Relaxed structures from a DFT study of randomly placed Pt atoms on Ni sites in NiSi (Pnma); 12.0 per 100 lattice sites, or 24% of the Ni sites

They can include metastable forms, forms that only their symmetry keeps from distorting, and reference structures, such as a clean host or a free molecule. Many lattices were held, and may come from another functional. Learned potentials proposed many of the starting structures, and made any amorphous part.

A periodic cell (73 Ni, 23 Pt and 96 Si atoms), relaxed in PBEsol with the lattice free:
192
Lattice="-0.0027 6.7443 -11.388 -10.5047 -6.746 -5.6974 -10.4987 6.7428 5.6905" pbc="T T T"
Ni -10.528 -0.864 -15.291
Si -12.177 0.748 -14.637
Si -14.125 2.51 -13.697
Si -8.753 2.537 -13.688
Ni -10.433 0.795 -13.155
Ni -15.708 4.219 -13.184
Ni -5.241 4.266 -13.176
Ni -10.437 4.253 -13.147
Ni -13.073 0.843 -12.483
Ni -7.845 0.805 -12.463
Ni -13.047 4.2 -12.494
Ni -7.854 4.25 -12.469
Si -16.765 5.877 -11.978
Si -11.499 -0.845 -11.944
Si -11.347 2.521 -11.941
Si -6.297 2.628 -11.885
Si -6.273 5.9 -11.922
Si -11.407 5.85 -11.832
Si -14.801 4.215 -11.069
Si -9.525 -2.536 -11.024
Si -14.821 0.723 -11.011
Si -9.518 0.924 -10.982
Si -4.339 4.218 -10.952
Si -9.527 4.229 -10.918
Ni -13.2 -0.865 -10.347
Ni -7.914 -0.852 -10.334
Pt -13.085 2.538 -10.337
Ni -7.936 2.548 -10.305
Ni -18.43 5.881 -10.336
Ni -13.126 5.872 -10.334
Ni -7.941 5.902 -10.319
Ni -2.638 5.898 -10.293
Pt -10.543 -0.835 -9.659
Pt -15.784 5.876 -9.665
Pt -10.48 -4.258 -9.631
Pt -15.763 2.482 -9.611
Pt -5.28 2.49 -9.6
Ni -10.489 2.567 -9.634
Ni -10.509 5.922 -9.629
Pt -5.285 5.953 -9.611
Si -12.063 4.278 -9.051
Si -12.296 0.783 -8.956
Si -6.989 0.808 -8.989
Si -1.658 4.214 -9.02
Si -12.126 7.52 -8.961
Si -17.534 7.61 -9.049
Si -12.241 -2.482 -8.912
Si -7.015 4.239 -8.948
Si -17.488 4.259 -8.906
Si -6.985 7.546 -8.889
Si -14.12 -0.859 -8.091
Si -8.745 -0.788 -8.11
Si -8.812 2.587 -8.093
Si -19.32 5.892 -8.081
Si -8.849 5.916 -8.072
Si -13.974 5.966 -8.133
Si -14.088 9.266 -8.075
Si -3.503 2.523 -8.023
Si -3.505 5.908 -8.034
Si -8.896 9.263 -7.972
Si -14.093 2.435 -7.942
Ni -5.223 0.806 -7.474
Ni -10.442 4.265 -7.459
Ni -5.217 4.252 -7.459
Ni -10.482 -2.53 -7.444
Ni -15.722 0.811 -7.428
Pt -10.498 0.878 -7.404
Ni -15.744 4.193 -7.417
Pt -15.743 7.615 -7.438
Ni -10.453 7.57 -7.44
Ni -5.218 7.561 -7.445
Ni -10.444 10.97 -7.443
Ni -13.119 -2.474 -6.767
Pt -7.841 -2.536 -6.784
Ni -7.827 0.87 -6.776
Ni -18.327 4.213 -6.775
Pt -13.107 4.237 -6.753
Ni -2.573 4.232 -6.807
Ni -7.866 4.262 -6.782
Ni -7.867 7.548 -6.761
Pt -13.071 10.986 -6.788
Ni -7.871 10.961 -6.784
Ni -13.133 0.749 -6.731
Ni -13.043 7.605 -6.749
Si -11.441 -4.229 -6.294
Si -6.191 2.546 -6.316
Si -6.207 9.266 -6.312
Si -16.707 2.504 -6.165
Si -6.233 5.893 -6.15
Si -11.482 -0.925 -6.084
Si -6.19 -0.793 -6.139
Si -16.721 5.838 -6.103
Si -11.414 5.952 -6.103
Si -11.396 9.238 -6.118
Si -11.392 12.693 -6.087
Si -11.427 2.595 -6.047
Si -9.497 -5.971 -5.251
Si -14.869 -2.498 -5.252
Si -4.321 0.754 -5.313
Si -9.607 4.266 -5.254
Si -4.322 4.297 -5.319
Si -9.6 -2.45 -5.215
Si -14.823 0.827 -5.202
Si -14.888 4.225 -5.163
Si -14.711 7.516 -5.187
Si -9.59 7.544 -5.22
Si -9.601 10.988 -5.239
Si -9.533 0.801 -5.142
Ni -18.391 2.538 -4.656
Pt -2.623 2.52 -4.658
Pt -13.168 -4.21 -4.625
Ni -7.885 -4.216 -4.619
Ni -7.91 -0.861 -4.602
Ni -13.211 -0.848 -4.627
Ni -13.203 2.5 -4.623
Pt -7.919 2.576 -4.633
Ni -13.162 5.912 -4.6
Ni -7.927 5.888 -4.625
Ni -13.12 9.274 -4.602
Pt -7.929 9.266 -4.624
Pt -10.476 -4.233 -3.904
Ni -15.794 -0.861 -3.918
Ni -5.31 -0.865 -3.939
Ni -10.549 -0.834 -3.899
Ni -15.8 2.512 -3.938
Ni -10.55 2.528 -3.904
Pt -5.261 2.524 -3.905
Ni -15.805 5.921 -3.908
Ni -10.552 5.914 -3.92
Ni -5.301 5.884 -3.922
Ni -10.548 9.276 -3.901
Si -12.138 0.841 -3.437
Si -17.37 4.208 -3.424
Si -12.264 4.204 -3.363
Si -6.938 -2.528 -3.312
Si -6.943 0.746 -3.27
Si -17.395 0.932 -3.275
Si -6.935 7.485 -3.25
Si -12.174 7.58 -3.335
Si -12.184 -2.429 -3.244
Si -1.697 0.745 -3.233
Si -6.942 4.317 -3.227
Si -3.606 -0.781 -2.451
Si -14.109 -0.934 -2.446
Si -8.821 -0.86 -2.402
Si -19.26 2.419 -2.374
Si -14.11 2.613 -2.438
Si -14.091 5.903 -2.413
Si -8.799 5.935 -2.42
Si -8.828 2.486 -2.328
Si -8.882 9.27 -2.293
Si -3.565 2.522 -2.23
Ni -15.725 0.849 -1.797
Ni -10.446 0.771 -1.819
Ni -5.223 0.789 -1.767
Ni -15.712 4.234 -1.793
Pt -10.504 4.238 -1.766
Ni -10.467 7.562 -1.819
Ni -10.455 10.996 -1.799
Ni -5.215 4.232 -1.75
Pt -13.107 0.809 -1.15
Ni -18.308 0.81 -1.068
Ni -7.85 0.808 -1.108
Ni -2.57 0.8 -1.076
Ni -7.836 4.217 -1.085
Ni -13.138 4.283 -1.097
Ni -13.098 7.533 -1.127
Ni -7.827 7.602 -1.101
Si -11.446 9.277 -0.664
Si -11.346 2.434 -0.471
Si -6.162 2.513 -0.539
Si -6.15 5.9 -0.508
Si -16.658 2.505 -0.442
Si -11.49 5.986 -0.42
Si -9.585 7.545 0.328
Si -9.585 0.779 0.399
Si -14.896 0.916 0.416
Si -4.331 0.888 0.371
Si -14.849 4.264 0.411
Si -9.593 4.223 0.53
Pt -7.898 2.477 1.077
Pt -13.133 2.56 1.083
Ni -13.192 5.909 1.063
Pt -7.891 5.943 1.088
Ni -10.516 2.479 1.792
Ni -5.284 2.541 1.796
Ni -15.818 2.611 1.771
Ni -10.535 5.942 1.788
Si -12.056 4.303 2.327
Si -6.907 4.201 2.459
Si -8.861 5.895 3.398
Ni -10.442 7.545 3.948

A periodic cell (73 Ni, 23 Pt and 96 Si atoms), relaxed in PBEsol with the lattice free:
192
Lattice="0.006 -0.0014 -11.3693 -10.4888 -10.1377 0.0043 -10.4669 10.1154 0.0067" pbc="T T T"
Si -14.794 -2.477 -10.962
Si -4.272 -2.471 -10.973
Si -14.747 -5.902 -10.874
Si -9.508 -5.903 -10.894
Si -9.481 -2.521 -10.892
Si -4.387 0.688 -10.916
Si -9.512 0.81 -10.938
Si -14.692 4.138 -10.861
Si -9.483 4.107 -10.932
Si -9.515 7.661 -10.949
Si -19.945 0.818 -10.792
Si -14.79 0.827 -10.779
Ni -7.929 -7.56 -10.266
Pt -13.076 -4.182 -10.314
Ni -7.917 -4.208 -10.293
Ni -18.391 -0.905 -10.284
Ni -13.094 -0.859 -10.31
Ni -2.685 -0.853 -10.271
Ni -7.897 -0.847 -10.276
Ni -7.92 2.448 -10.315
Ni -13.108 2.501 -10.294
Ni -2.624 2.474 -10.286
Ni -13.124 5.886 -10.316
Ni -7.884 5.952 -10.329
Pt -10.494 5.868 -9.651
Ni -10.483 -7.627 -9.597
Ni -15.774 -4.153 -9.641
Ni -10.45 -4.196 -9.631
Pt -5.276 -4.201 -9.614
Ni -15.792 -0.897 -9.632
Ni -5.325 -0.908 -9.588
Ni -10.448 -0.822 -9.613
Ni -15.802 2.538 -9.62
Ni -10.507 2.459 -9.629
Pt -5.279 2.459 -9.626
Ni -10.499 9.296 -9.586
Si -6.97 4.237 -9.164
Si -12.118 -5.999 -9.098
Si -17.451 0.819 -9.098
Si -12.083 0.814 -9.063
Si -12.131 4.141 -9.064
Si -6.967 -5.917 -8.957
Si -17.396 -2.543 -8.975
Si -11.993 -2.446 -9.04
Si -1.635 0.807 -8.995
Si -12.25 7.61 -9.012
Si -6.97 -2.493 -8.948
Si -6.963 0.766 -8.928
Si -14.034 -0.869 -8.22
Si -14.074 2.539 -8.178
Si -8.757 -7.644 -8.057
Si -14.089 -4.19 -8.09
Si -8.755 -4.166 -8.089
Si -3.615 -0.859 -8.077
Si -19.228 -0.826 -8.101
Si -8.836 2.388 -8.131
Si -3.491 2.357 -8.075
Si -8.707 5.957 -8.081
Si -8.812 -0.841 -8.033
Si -14.013 6.014 -8.018
Ni -10.427 -9.331 -7.459
Pt -10.399 -5.924 -7.458
Ni -15.683 -2.48 -7.484
Pt -15.748 0.821 -7.461
Ni -10.473 4.124 -7.459
Pt -5.255 4.239 -7.456
Ni -10.37 -2.493 -7.441
Ni -5.232 -2.514 -7.42
Ni -10.421 0.825 -7.444
Ni -5.216 0.77 -7.424
Ni -15.723 4.227 -7.432
Pt -10.455 7.631 -7.429
Ni -7.791 -5.88 -6.75
Ni -18.274 -2.485 -6.753
Pt -13.035 -2.492 -6.768
Ni -7.815 -2.517 -6.75
Ni -18.313 0.812 -6.761
Pt -7.9 4.121 -6.789
Pt -13.088 -5.989 -6.748
Ni -2.615 -2.452 -6.731
Ni -2.601 0.742 -6.749
Pt -13.044 0.822 -6.747
Ni -7.818 0.797 -6.738
Pt -13.097 4.207 -6.749
Si -11.453 -7.744 -6.174
Si -6.204 -4.193 -6.141
Si -16.585 -4.097 -6.133
Si -11.27 -4.147 -6.085
Si -16.694 -0.901 -6.084
Si -6.202 -0.87 -6.132
Si -11.304 -0.841 -6.066
Si -0.971 -0.767 -6.07
Si -6.179 2.395 -6.077
Si -11.351 2.486 -6.08
Si -16.7 2.588 -6.114
Si -11.453 5.877 -6.145
Si -19.966 0.748 -5.257
Si -14.829 -2.489 -5.189
Si -9.47 -2.513 -5.191
Si -4.307 -2.535 -5.227
Si -9.498 0.804 -5.197
Si -4.298 0.8 -5.21
Si -9.604 4.096 -5.192
Si -14.85 4.232 -5.153
Si -9.482 7.693 -5.182
Si -9.415 -5.81 -5.15
Si -14.776 0.836 -5.071
Si -4.346 4.171 -5.082
Ni -7.894 -7.598 -4.614
Ni -7.873 -4.155 -4.59
Ni -7.88 -0.857 -4.599
Ni -2.704 -0.872 -4.619
Ni -18.376 -0.847 -4.586
Ni -13.102 -0.843 -4.571
Ni -7.912 2.427 -4.584
Ni -13.113 2.52 -4.58
Ni -2.676 2.461 -4.605
Ni -13.16 5.918 -4.58
Pt -7.829 5.929 -4.568
Pt -13.081 -4.223 -4.521
Pt -10.48 -7.577 -3.935
Ni -15.725 -4.177 -3.878
Ni -10.448 -4.16 -3.874
Ni -5.29 -4.162 -3.928
Ni -15.767 -0.88 -3.915
Ni -10.467 -0.859 -3.901
Ni -5.307 -0.869 -3.936
Ni -15.783 2.537 -3.941
Ni -10.507 2.468 -3.888
Ni -5.297 2.455 -3.91
Pt -10.521 5.905 -3.873
Ni -10.512 9.263 -3.904
Si -6.978 -5.873 -3.388
Si -17.464 0.836 -3.368
Si -12.078 0.819 -3.373
Si -1.717 0.774 -3.396
Si -6.914 -2.512 -3.296
Si -6.917 0.788 -3.299
Si -6.984 4.09 -3.323
Si -12.176 4.164 -3.259
Si -12.184 7.641 -3.278
Si -12.153 -5.973 -3.189
Si -17.367 -2.469 -3.221
Si -12.073 -2.443 -3.225
Si -14.013 2.566 -2.464
Si -19.243 -0.901 -2.398
Si -14.015 -0.946 -2.445
Si -3.618 -0.933 -2.439
Si -8.786 -0.843 -2.387
Si -8.815 2.481 -2.367
Si -3.546 2.549 -2.443
Si -14.013 5.945 -2.399
Si -8.701 -7.575 -2.321
Si -14.037 -4.165 -2.267
Si -8.786 -4.193 -2.346
Si -8.801 5.893 -2.174
Ni -15.661 -2.511 -1.765
Ni -10.379 -2.498 -1.752
Ni -5.224 -2.498 -1.774
Ni -5.239 0.749 -1.79
Pt -15.742 0.805 -1.775
Ni -10.41 0.822 -1.777
Pt -15.703 4.247 -1.769
Pt -5.232 4.203 -1.758
Pt -10.434 -9.342 -1.723
Ni -10.389 -5.897 -1.744
Ni -10.437 4.164 -1.75
Ni -10.443 7.606 -1.749
Ni -13.04 -5.925 -1.053
Ni -7.841 -5.884 -1.063
Ni -18.302 -2.519 -1.054
Ni -13.019 -2.497 -1.059
Ni -7.829 -2.497 -1.084
Pt -13.039 0.825 -1.067
Ni -7.836 0.795 -1.089
Pt -2.639 0.817 -1.068
Ni -13.042 4.207 -1.065
Ni -7.836 4.157 -1.066
Ni -13.057 7.575 -1.081
Ni -18.31 0.807 -1.029
Si -11.318 -4.201 -0.554
Si -11.478 5.887 -0.57
Si -6.284 -4.122 -0.507
Si -6.234 -0.874 -0.453
Si -6.275 2.396 -0.538
Si -11.397 -7.519 -0.386
Si -16.71 -0.918 -0.414
Si -11.337 -0.877 -0.434
Si -16.734 2.531 -0.387
Si -11.372 2.541 -0.447
Si -6.21 5.993 -0.448
Si -11.418 9.161 -0.357

A periodic cell (73 Ni, 23 Pt and 96 Si atoms), relaxed in PBEsol with the lattice free:
192
Lattice="5.2589 0.0004 -11.3822 10.5123 6.7396 5.6882 5.2617 -13.4894 0.0019" pbc="T T T"
Si 6.123 -2.7 -10.939
Ni 7.817 -7.497 -10.302
Ni 7.843 -4.269 -10.281
Pt 7.942 -0.85 -10.281
Pt 10.453 -10.902 -9.612
Pt 10.47 -7.58 -9.619
Ni 10.494 -4.162 -9.558
Pt 5.207 -0.93 -9.605
Si 8.736 -9.246 -9.029
Si 8.805 -5.853 -8.949
Si 8.874 -2.625 -8.943
Si 8.925 0.845 -8.899
Si 6.88 -7.472 -8.098
Si 12.23 -7.498 -8.054
Si 6.948 -4.209 -8.092
Si 12.212 -0.842 -8.066
Si 12.255 -11.009 -8.01
Si 12.203 -4.219 -8.045
Si 6.988 -0.918 -7.948
Pt 15.845 -9.267 -7.457
Ni 10.591 -2.523 -7.463
Ni 10.621 0.815 -7.463
Ni 10.53 -9.236 -7.411
Ni 15.843 -5.958 -7.442
Ni 10.553 -5.889 -7.45
Ni 5.304 -2.643 -7.449
Pt 5.256 0.845 -7.379
Pt 7.886 -9.258 -6.766
Ni 7.945 -5.873 -6.773
Ni 7.943 -2.578 -6.752
Ni 13.173 -2.531 -6.778
Ni 13.206 0.854 -6.801
Ni 13.181 4.184 -6.782
Pt 13.149 -9.246 -6.718
Ni 13.213 -5.87 -6.747
Ni 7.937 0.802 -6.722
Si 9.553 -4.211 -6.248
Si 4.382 -0.986 -6.157
Si 9.531 -0.866 -6.249
Si 9.544 2.414 -6.164
Si 14.732 5.776 -6.208
Si 9.599 -7.529 -6.109
Si 14.833 -4.3 -6.116
Si 14.801 -0.724 -6.116
Si 14.769 2.527 -6.137
Si 9.587 -10.91 -6.03
Si 14.859 -7.494 -6.042
Si 11.506 -5.995 -5.283
Si 6.259 -5.804 -5.287
Si 11.527 -2.527 -5.303
Si 11.533 0.875 -5.325
Si 16.696 0.868 -5.254
Si 6.137 -9.366 -5.202
Si 16.748 -5.923 -5.225
Si 6.226 -2.548 -5.234
Si 11.541 4.293 -5.17
Si 11.398 -9.269 -5.133
Si 6.266 0.845 -5.075
Si 16.692 -2.507 -5.031
Ni 7.85 -4.21 -4.651
Ni 7.846 -10.956 -4.591
Ni 7.875 -7.587 -4.618
Ni 13.112 -7.569 -4.575
Ni 18.351 -7.604 -4.591
Ni 13.143 -4.246 -4.628
Ni 18.308 -4.242 -4.611
Pt 2.612 -0.863 -4.617
Ni 7.825 -0.86 -4.638
Ni 13.126 -0.818 -4.625
Ni 7.832 2.534 -4.574
Ni 13.111 2.523 -4.601
Pt 10.507 -4.262 -3.959
Pt 10.474 -0.791 -3.967
Ni 10.489 -10.955 -3.866
Ni 10.477 -7.586 -3.904
Ni 15.744 -7.564 -3.885
Pt 5.276 -7.532 -3.922
Ni 15.712 -4.278 -3.923
Ni 5.237 -4.215 -3.938
Ni 5.255 -0.878 -3.904
Ni 15.711 -0.757 -3.92
Ni 15.701 2.471 -3.898
Pt 10.482 2.553 -3.9
Si 14.169 -2.531 -3.454
Si 8.824 -5.946 -3.385
Si 3.67 -2.629 -3.358
Si 8.871 -9.265 -3.314
Si 14.051 -9.22 -3.262
Si 14.105 -5.93 -3.296
Si 19.204 -5.911 -3.286
Si 8.69 -2.527 -3.315
Si 8.717 0.841 -3.254
Si 3.631 0.899 -3.285
Si 14.077 0.87 -3.29
Si 14.028 4.146 -3.24
Si 6.986 -10.934 -2.437
Si 7.009 -7.704 -2.368
Si 12.198 -7.592 -2.388
Si 12.285 -4.369 -2.393
Si 17.381 -4.304 -2.397
Si 6.92 -4.144 -2.434
Si 1.667 -0.851 -2.38
Si 6.909 -0.856 -2.359
Si 12.27 -0.716 -2.404
Si 17.432 -7.621 -2.345
Si 12.219 2.533 -2.29
Si 6.934 2.555 -2.347
Ni 5.296 -9.278 -1.797
Ni 10.585 -9.246 -1.781
Ni 10.57 -5.975 -1.786
Ni 15.806 -5.941 -1.77
Ni 5.286 -5.823 -1.751
Ni 5.322 -2.565 -1.758
Ni 15.797 -2.549 -1.811
Ni 5.339 0.835 -1.787
Ni 15.823 0.918 -1.789
Ni 10.527 4.226 -1.756
Pt 10.482 -2.494 -1.726
Ni 10.506 0.866 -1.75
Ni 8.004 -9.319 -1.108
Ni 13.173 -9.254 -1.076
Ni 13.236 -5.979 -1.069
Pt 7.906 -5.902 -1.091
Ni 18.394 -5.914 -1.071
Pt 2.659 -2.611 -1.104
Pt 13.203 -2.561 -1.115
Ni 7.884 -2.503 -1.053
Ni 7.891 0.843 -1.08
Ni 2.72 0.863 -1.126
Ni 13.196 0.901 -1.069
Ni 13.17 4.197 -1.066
Si 9.696 -10.967 -0.55
Si 14.898 -0.773 -0.602
Si 14.836 -7.621 -0.465
Si 4.292 -7.501 -0.546
Si 9.554 -4.268 -0.477
Si 14.861 -4.282 -0.455
Si 4.441 -0.823 -0.506
Si 9.502 2.545 -0.498
Si 9.617 -7.638 -0.435
Si 4.374 -4.231 -0.367
Si 9.502 -0.738 -0.403
Si 14.819 2.517 -0.44
Si 6.24 -9.223 0.306
Si 6.23 -12.674 0.424
Si 11.512 -6.01 0.371
Si 16.683 -5.909 0.425
Si 11.39 0.911 0.386
Si 11.397 4.156 0.419
Si 11.485 -9.285 0.457
Si 6.173 -5.787 0.507
Si 6.229 -2.527 0.488
Si 6.223 0.844 0.472
Si 11.418 -2.456 0.551
Pt 7.936 -10.955 1.046
Ni 13.114 -7.646 1.044
Ni 7.836 2.534 1.049
Ni 13.073 2.524 1.033
Ni 7.87 -7.554 1.06
Ni 13.122 -4.277 1.051
Ni 7.838 -4.217 1.109
Ni 7.81 -0.811 1.079
Pt 13.102 -0.759 1.086
Ni 10.515 -7.573 1.742
Ni 15.718 -7.644 1.741
Ni 5.277 2.504 1.746
Ni 10.424 2.52 1.727
Pt 10.494 -4.299 1.759
Ni 15.734 -4.272 1.756
Ni 5.272 -0.847 1.786
Ni 10.42 -0.73 1.778
Si 8.879 -9.158 2.282
Si 14.055 -5.957 2.255
Si 14.115 -2.627 2.325
Si 8.73 -2.481 2.336
Si 8.803 0.868 2.362
Si 8.836 4.189 2.354
Si 8.804 -5.952 2.451
Si 14.087 0.997 2.466
Si 12.267 -7.582 3.246
Si 12.132 2.458 3.199
Si 12.275 -4.349 3.316
Si 12.12 -0.675 3.346
Si 6.99 2.495 3.253
Pt 15.778 -5.931 3.894
Ni 10.504 0.926 3.911
Ni 10.514 4.132 3.89
Pt 10.466 -2.49 3.953
Ni 13.169 -5.976 4.632
Pt 13.143 -2.488 4.625
Ni 13.172 0.922 4.636
Si 14.771 -4.189 5.21
